Relaxed surfaces of Sr6BiO8 (Fm-3m)

Miller indices refer to the conventional cell with roughly a = 10.3 Å. A slab's termination, or an adsorbate's site, needn't be the most stable one. Unless it was free, the lattice is the bulk crystal's, which may come from another functional.

A (100) slab (2 Bi, 16 O and 12 Sr atoms), relaxed in RPBE with the first 15 atoms held:
30
Lattice="7.3814 0 0 0 7.3814 0 0 0 23.5176" pbc="T T F"
O 0 0 6.549
Sr 1.789 1.789 6.818
Sr 5.593 1.789 6.818
Sr 1.789 5.593 6.818
Sr 5.593 5.593 6.818
O 3.691 0 6.87
O 0 3.691 6.87
O 3.691 3.691 6.971
Sr 3.691 0 9.348
O 2.049 2.049 9.348
O 5.332 2.049 9.348
Sr 0 3.691 9.348
Bi 3.691 3.691 9.348
O 2.049 5.332 9.348
O 5.332 5.332 9.348
O 3.691 3.691 11.617
O 3.691 0 12.037
Sr 1.848 1.848 11.99
Sr 5.533 1.848 11.99
O 0 3.691 12.037
Sr 1.848 5.533 11.99
Sr 5.533 5.533 11.99
O 0 0 12.275
Bi 0 0 14.468
O 1.611 1.611 14.469
O 5.77 1.611 14.469
O 1.611 5.77 14.469
O 5.77 5.77 14.469
Sr 3.691 0 14.647
Sr 0 3.691 14.647

A (100) slab with O added as an adsorbate (2 Bi, 17 O and 12 Sr atoms), relaxed in RPBE with the first 15 atoms held:
31
Lattice="7.3814 0 0 0 7.3814 0 0 0 23.5176" pbc="T T F"
Sr 3.691 0 6.405
Sr 0 3.691 6.405
Bi 0 0 6.579
O 1.609 1.609 6.573
O 5.772 1.609 6.573
O 1.609 5.772 6.573
O 5.772 5.772 6.573
O 0 0 8.771
O 3.691 0 9.06
Sr 1.845 1.845 9.06
Sr 5.536 1.845 9.06
O 0 3.691 9.06
Sr 1.845 5.536 9.06
Sr 5.536 5.536 9.06
O 3.691 3.691 9.348
Sr 3.691 0 11.662
O 2.072 2.072 11.702
O 5.309 2.072 11.702
Sr 0 3.691 11.662
Bi 3.691 3.691 11.68
O 2.072 5.309 11.702
O 5.309 5.309 11.702
O 0 0 13.685
O 3.691 3.691 14.095
O 3.691 0 14.16
Sr 1.806 1.806 14.224
Sr 5.575 1.806 14.224
O 0 3.691 14.16
Sr 1.806 5.575 14.224
Sr 5.575 5.575 14.224
O 0 0 15.217

A (100) slab with O added as an adsorbate (2 Bi, 17 O and 12 Sr atoms), relaxed in RPBE with the first 15 atoms held:
31
Lattice="7.3814 0 0 0 7.3814 0 0 0 23.5176" pbc="T T F"
O 0 0 6.549
Sr 1.789 1.789 6.818
Sr 5.593 1.789 6.818
Sr 1.789 5.593 6.818
Sr 5.593 5.593 6.818
O 3.691 0 6.87
O 0 3.691 6.87
O 3.691 3.691 6.971
Sr 3.691 0 9.348
O 2.049 2.049 9.348
O 5.332 2.049 9.348
Sr 0 3.691 9.348
Bi 3.691 3.691 9.348
O 2.049 5.332 9.348
O 5.332 5.332 9.348
O 3.685 3.685 11.591
Sr 1.825 1.825 11.889
Sr 5.512 1.846 12.049
O 7.366 3.672 12.019
Sr 1.846 5.512 12.049
Sr 5.515 5.515 12.019
O 3.672 7.366 12.019
O 0.006 0.006 12.39
O 2.095 2.095 14.301
O 5.769 1.59 14.492
O 5.721 5.721 14.522
O 1.59 5.769 14.492
Bi 7.243 7.243 14.593
Sr 3.624 0.064 14.735
Sr 0.064 3.624 14.735
O 1.61 1.61 15.588

A (100) slab with Cl added as an adsorbate (2 Bi, 1 Cl, 16 O and 12 Sr atoms), relaxed in RPBE with the first 15 atoms held:
31
Lattice="7.3814 0 0 0 7.3814 0 0 0 23.5176" pbc="T T F"
Sr 3.691 0 6.405
Sr 0 3.691 6.405
Bi 0 0 6.579
O 1.609 1.609 6.573
O 5.772 1.609 6.573
O 1.609 5.772 6.573
O 5.772 5.772 6.573
O 0 0 8.771
O 3.691 0 9.06
Sr 1.845 1.845 9.06
Sr 5.536 1.845 9.06
O 0 3.691 9.06
Sr 1.845 5.536 9.06
Sr 5.536 5.536 9.06
O 3.691 3.691 9.348
O 2.123 2.123 11.62
O 5.258 2.123 11.62
Bi 3.691 3.691 11.62
O 2.123 5.258 11.62
O 5.258 5.258 11.62
Sr 3.691 0 11.738
Sr 0 3.691 11.738
O 3.691 3.691 13.71
O 3.691 0 14.174
O 0 3.691 14.174
Sr 1.824 1.824 14.439
Sr 5.557 1.824 14.439
Sr 1.824 5.557 14.439
Sr 5.557 5.557 14.439
O 0 0 14.528
Cl 3.691 3.691 16.571

A (100) slab with Cl added as an adsorbate (2 Bi, 1 Cl, 16 O and 12 Sr atoms), relaxed in RPBE with the first 15 atoms held:
31
Lattice="7.3814 0 0 0 7.3814 0 0 0 23.5176" pbc="T T F"
O 0 0 6.549
Sr 1.789 1.789 6.818
Sr 5.593 1.789 6.818
Sr 1.789 5.593 6.818
Sr 5.593 5.593 6.818
O 3.691 0 6.87
O 0 3.691 6.87
O 3.691 3.691 6.971
Sr 3.691 0 9.348
O 2.049 2.049 9.348
O 5.332 2.049 9.348
Sr 0 3.691 9.348
Bi 3.691 3.691 9.348
O 2.049 5.332 9.348
O 5.332 5.332 9.348
O 3.691 3.691 11.645
Sr 1.841 1.841 11.972
Sr 5.54 1.841 11.972
Sr 1.841 5.54 11.972
Sr 5.54 5.54 11.972
O 3.691 0 12.056
O 0 3.691 12.056
O 0 0 12.258
O 1.537 1.537 14.44
O 5.845 1.537 14.44
O 1.537 5.845 14.44
O 5.845 5.845 14.44
Bi 0 0 14.482
Sr 3.691 0 14.742
Sr 0 3.691 14.742
Cl 0 0 17.117

A (100) slab (2 Bi, 16 O and 12 Sr atoms), relaxed in RPBE with the first 15 atoms held:
30
Lattice="7.3814 0 0 0 7.3814 0 0 0 23.5176" pbc="T T F"
Sr 3.691 0 6.405
Sr 0 3.691 6.405
Bi 0 0 6.579
O 1.609 1.609 6.573
O 5.772 1.609 6.573
O 1.609 5.772 6.573
O 5.772 5.772 6.573
O 0 0 8.771
O 3.691 0 9.06
Sr 1.845 1.845 9.06
Sr 5.536 1.845 9.06
O 0 3.691 9.06
Sr 1.845 5.536 9.06
Sr 5.536 5.536 9.06
O 3.691 3.691 9.348
Sr 3.691 0 11.656
O 2.058 2.058 11.695
O 5.323 2.058 11.695
Sr 0 3.691 11.656
Bi 3.691 3.691 11.705
O 2.058 5.323 11.695
O 5.323 5.323 11.695
O 3.691 0 14.148
O 0 3.691 14.148
O 3.691 3.691 14.056
Sr 1.786 1.786 14.211
Sr 5.595 1.786 14.211
Sr 1.786 5.595 14.211
Sr 5.595 5.595 14.211
O 0 0 14.488
